Relaxed structures: Fm-3m NaBr(110) on I-42d CdSnAs2(110)

2 cells of NaBr(110) on 1 of CdSnAs2(110), with [1-12] along [1-11]; the film is strained by +3.9% and +1.8% in the plane and −2.1% along its normal. The learned potential PET-MAD placed the film on the substrate, for up to three pairs of terminations. DFT then relaxed up to 6 Å on each side of the interface, with the rest of the substrate held and the rest of the film rigid, and the same atoms of each slab alone.

The interface (22 As, 18 Br, 11 Cd, 18 Na and 11 Sn atoms), relaxed in r2SCAN+rVV10:
80
Lattice="7.3937 0 0 -2.3263 7.0182 0 0 0 53.76" pbc="T T F"
As 2.459 6.305 6.571
As -0.15 2.714 6.84
Sn 6.97 0.182 7.43
Cd 2.219 3.846 7.426
Cd 1.462 6.981 8.96
Sn 6.2 3.55 9.089
As -1.072 6.177 9.121
As 3.746 2.615 9.162
Cd 7.38 0.013 11.308
As 0.027 2.658 11.259
Sn 2.511 3.5 11.289
As 2.559 6.132 11.261
Sn 3.697 0 13.439
As 3.737 2.616 13.419
Cd -1.163 3.509 13.439
As -1.1 6.157 13.458
Sn 0 0 15.603
As 0.04 2.616 15.622
Cd 2.534 3.509 15.603
As 2.597 6.157 15.583
As -1.123 6.125 17.748
Cd 3.697 0 17.767
As 3.76 2.648 17.787
Sn -1.163 3.509 17.767
Cd 0 0 19.931
As 0.063 2.648 19.912
Sn 2.534 3.509 19.931
As 2.574 6.125 19.951
Sn 3.697 0 22.095
As 3.737 2.616 22.076
Cd -1.163 3.509 22.095
As -1.1 6.157 22.115
Sn 0.002 0.008 24.24
Cd 2.527 3.512 24.239
As 2.595 6.163 24.239
As 0.03 2.629 24.289
As 3.79 2.574 26.391
Sn -1.161 3.515 26.444
As -1.088 6.13 26.353
Cd 1.448 6.928 26.504
Cd 7.108 0.057 28.236
Sn 2.396 3.717 28.239
As -0.019 2.737 28.654
As 2.358 6.2 28.834
Br 3.306 2.827 30.773
Na 0.65 4.816 30.936
Br -1.622 6.494 30.944
Na 5.686 1.147 30.993
Na 4.476 4.717 32.833
Na 1.944 1.192 32.884
Br -0.477 2.961 32.934
Br 2.052 6.446 32.977
Br 3.225 2.947 34.917
Na 5.657 1.191 34.967
Na 0.784 4.701 34.97
Br -1.644 6.453 34.963
Na 1.955 1.19 36.997
Br -0.475 2.944 36.997
Na 4.488 4.699 36.997
Br 2.058 6.453 36.997
Na 5.652 1.19 39.036
Br 3.222 2.944 39.036
Na 0.792 4.699 39.036
Br -1.638 6.453 39.036
Na 1.955 1.19 41.074
Br -0.475 2.944 41.074
Na 4.488 4.699 41.074
Br 2.058 6.453 41.074
Na 5.653 1.19 43.085
Br 3.225 2.941 43.125
Na 0.793 4.699 43.085
Br -1.635 6.45 43.125
Br -0.466 2.941 45.131
Br 2.068 6.45 45.131
Na 1.969 1.19 45.255
Na 4.502 4.699 45.255
Na 5.663 1.185 46.987
Na 0.803 4.694 46.987
Br 3.236 2.941 47.206
Br -1.624 6.45 47.206

The strained slab of Fm-3m NaBr(110) alone (18 Br and 18 Na atoms), relaxed in r2SCAN+rVV10:
36
Lattice="7.3937 0 0 -2.3263 7.0182 0 0 0 30.24" pbc="T T F"
Br 3.234 2.936 6.951
Br -1.626 6.445 6.951
Na 5.662 1.182 7.167
Na 0.802 4.691 7.167
Na 1.965 1.184 8.901
Na 4.498 4.693 8.901
Br -0.466 2.938 9.025
Br 2.068 6.447 9.025
Br 3.227 2.939 11.033
Br -1.633 6.448 11.033
Na 5.658 1.185 11.068
Na 0.798 4.694 11.068
Na 1.957 1.186 13.081
Br -0.473 2.94 13.081
Na 4.491 4.695 13.081
Br 2.061 6.449 13.081
Na 5.654 1.186 15.119
Br 3.224 2.94 15.119
Na 0.794 4.695 15.119
Br -1.636 6.449 15.119
Na 1.957 1.186 17.158
Br -0.473 2.94 17.158
Na 4.491 4.695 17.158
Br 2.061 6.449 17.158
Na 5.655 1.186 19.168
Br 3.227 2.937 19.208
Na 0.795 4.695 19.168
Br -1.633 6.446 19.208
Br -0.463 2.937 21.214
Br 2.07 6.446 21.214
Na 1.971 1.186 21.338
Na 4.505 4.695 21.338
Na 5.665 1.181 23.07
Na 0.805 4.69 23.07
Br 3.238 2.937 23.289
Br -1.622 6.446 23.289
